Relaxed structures from a DFT study of PF2 adsorbed on Si-terminated hexagonal MoSi2(10-11)

They can include metastable forms and reference structures, such as a clean host or a free molecule. Learned potentials proposed many of the starting structures, and made any amorphous part.

A slab (F2Mo18PSi42), relaxed in rev-vdW-DF2 with the first 27 atoms held:
63
Lattice="10.3614 0 0 -1.1248 10.3002 0 0 0 22.5" pbc="T T F"
Si 4.466 0.665 6
Si 9.451 2.389 6.018
Si 7.545 4.098 6
Si 2.169 5.822 6.018
Si 0.262 7.532 6
Si 5.248 9.255 6.018
Si 1.502 1.751 6.596
Si 4.58 5.184 6.596
Si 7.659 8.617 6.596
Si 7.383 1.099 7.139
Mo 5.476 2.832 7.148
Si 0.1 4.532 7.139
Mo 8.555 6.265 7.148
Si 3.179 7.965 7.139
Mo 1.273 9.699 7.148
Mo 9.818 0.487 7.717
Mo 2.536 3.92 7.717
Mo 5.614 7.354 7.717
Si 3.408 1.566 8.296
Mo 8.417 3.292 8.287
Si 6.487 4.999 8.296
Mo 1.134 6.726 8.287
Si -0.796 8.433 8.296
Mo 4.213 10.159 8.287
Si 0.491 2.657 8.839
Si 3.57 6.09 8.839
Si 6.649 9.524 8.839
Si 1.386 0.372 9.369
Si 6.377 2.106 9.419
Si 4.472 3.798 9.372
Si 9.437 5.532 9.419
Si 7.541 7.241 9.374
Si 2.158 8.973 9.42
Si 1.466 4.907 10.038
Si 8.77 1.476 10.079
Si 4.559 8.335 10.073
Mo 2.337 2.561 10.484
Mo 5.435 5.967 10.544
Mo 8.499 9.423 10.478
Si 4.264 0.822 10.563
Si 0.072 7.714 10.589
Si 7.345 4.289 10.658
Mo 2.488 7.063 11.133
Mo 6.695 0.187 11.171
Mo 9.784 3.619 11.151
Mo 5.226 3.007 11.607
Mo 8.416 6.536 11.648
Mo 1.055 9.932 11.605
Si 0.309 1.283 11.842
Si 3.293 4.704 11.798
Si 6.44 8.124 11.816
Si 7.652 2.367 12.211
Si 0.439 5.81 12.202
Si 3.437 9.29 12.237
Si 8.758 0.015 12.829
Si 3.197 1.713 12.819
Si 4.436 6.968 12.817
Si 9.412 8.684 12.834
Si 1.466 3.449 12.866
Si 5.533 4.932 13.101
P 7.565 5.805 13.744
F 8.329 4.691 14.611
F 7.304 6.802 14.972

A slab (F2Mo18PSi42), relaxed in rev-vdW-DF2 with the first 27 atoms held:
63
Lattice="10.3614 0 0 -1.1248 10.3002 0 0 0 22.5" pbc="T T F"
Si 4.466 0.665 6
Si 9.451 2.389 6.018
Si 7.545 4.098 6
Si 2.169 5.822 6.018
Si 0.262 7.532 6
Si 5.248 9.255 6.018
Si 1.502 1.751 6.596
Si 4.58 5.184 6.596
Si 7.659 8.617 6.596
Si 7.383 1.099 7.139
Mo 5.476 2.832 7.148
Si 0.1 4.532 7.139
Mo 8.555 6.265 7.148
Si 3.179 7.965 7.139
Mo 1.273 9.699 7.148
Mo 9.818 0.487 7.717
Mo 2.536 3.92 7.717
Mo 5.614 7.354 7.717
Si 3.408 1.566 8.296
Mo 8.417 3.292 8.287
Si 6.487 4.999 8.296
Mo 1.134 6.726 8.287
Si -0.796 8.433 8.296
Mo 4.213 10.159 8.287
Si 0.491 2.657 8.839
Si 3.57 6.09 8.839
Si 6.649 9.524 8.839
Si 1.385 0.367 9.38
Si 6.35 2.087 9.432
Si 4.475 3.802 9.364
Si 9.437 5.54 9.414
Si 7.55 7.244 9.366
Si 2.175 8.963 9.411
Si 8.753 1.48 10.072
Si 1.471 4.9 10.063
Si 4.579 8.342 10.057
Mo 5.421 5.993 10.476
Mo 8.503 9.428 10.482
Mo 2.353 2.55 10.553
Si 7.353 4.273 10.575
Si 0.073 7.697 10.572
Si 4.25 0.851 10.667
Mo 6.708 0.18 11.176
Mo 9.761 3.644 11.152
Mo 2.503 7.048 11.161
Mo 5.269 3.102 11.62
Mo 8.339 6.484 11.601
Si 3.399 4.756 11.738
Mo 1.016 9.834 11.658
Si 0.281 1.29 11.793
Si 6.468 8.137 11.833
Si 7.655 2.407 12.225
Si 0.376 5.851 12.231
Si 3.499 9.198 12.178
Si 8.811 0.048 12.846
Si 1.343 3.567 12.817
Si 6.341 5.201 12.828
Si 9.296 8.548 12.817
Si 4.588 6.889 12.851
Si 3.365 2.431 13.119
P 2.522 0.413 13.813
F 1.381 0.714 14.899
F 2.403 10.037 14.876
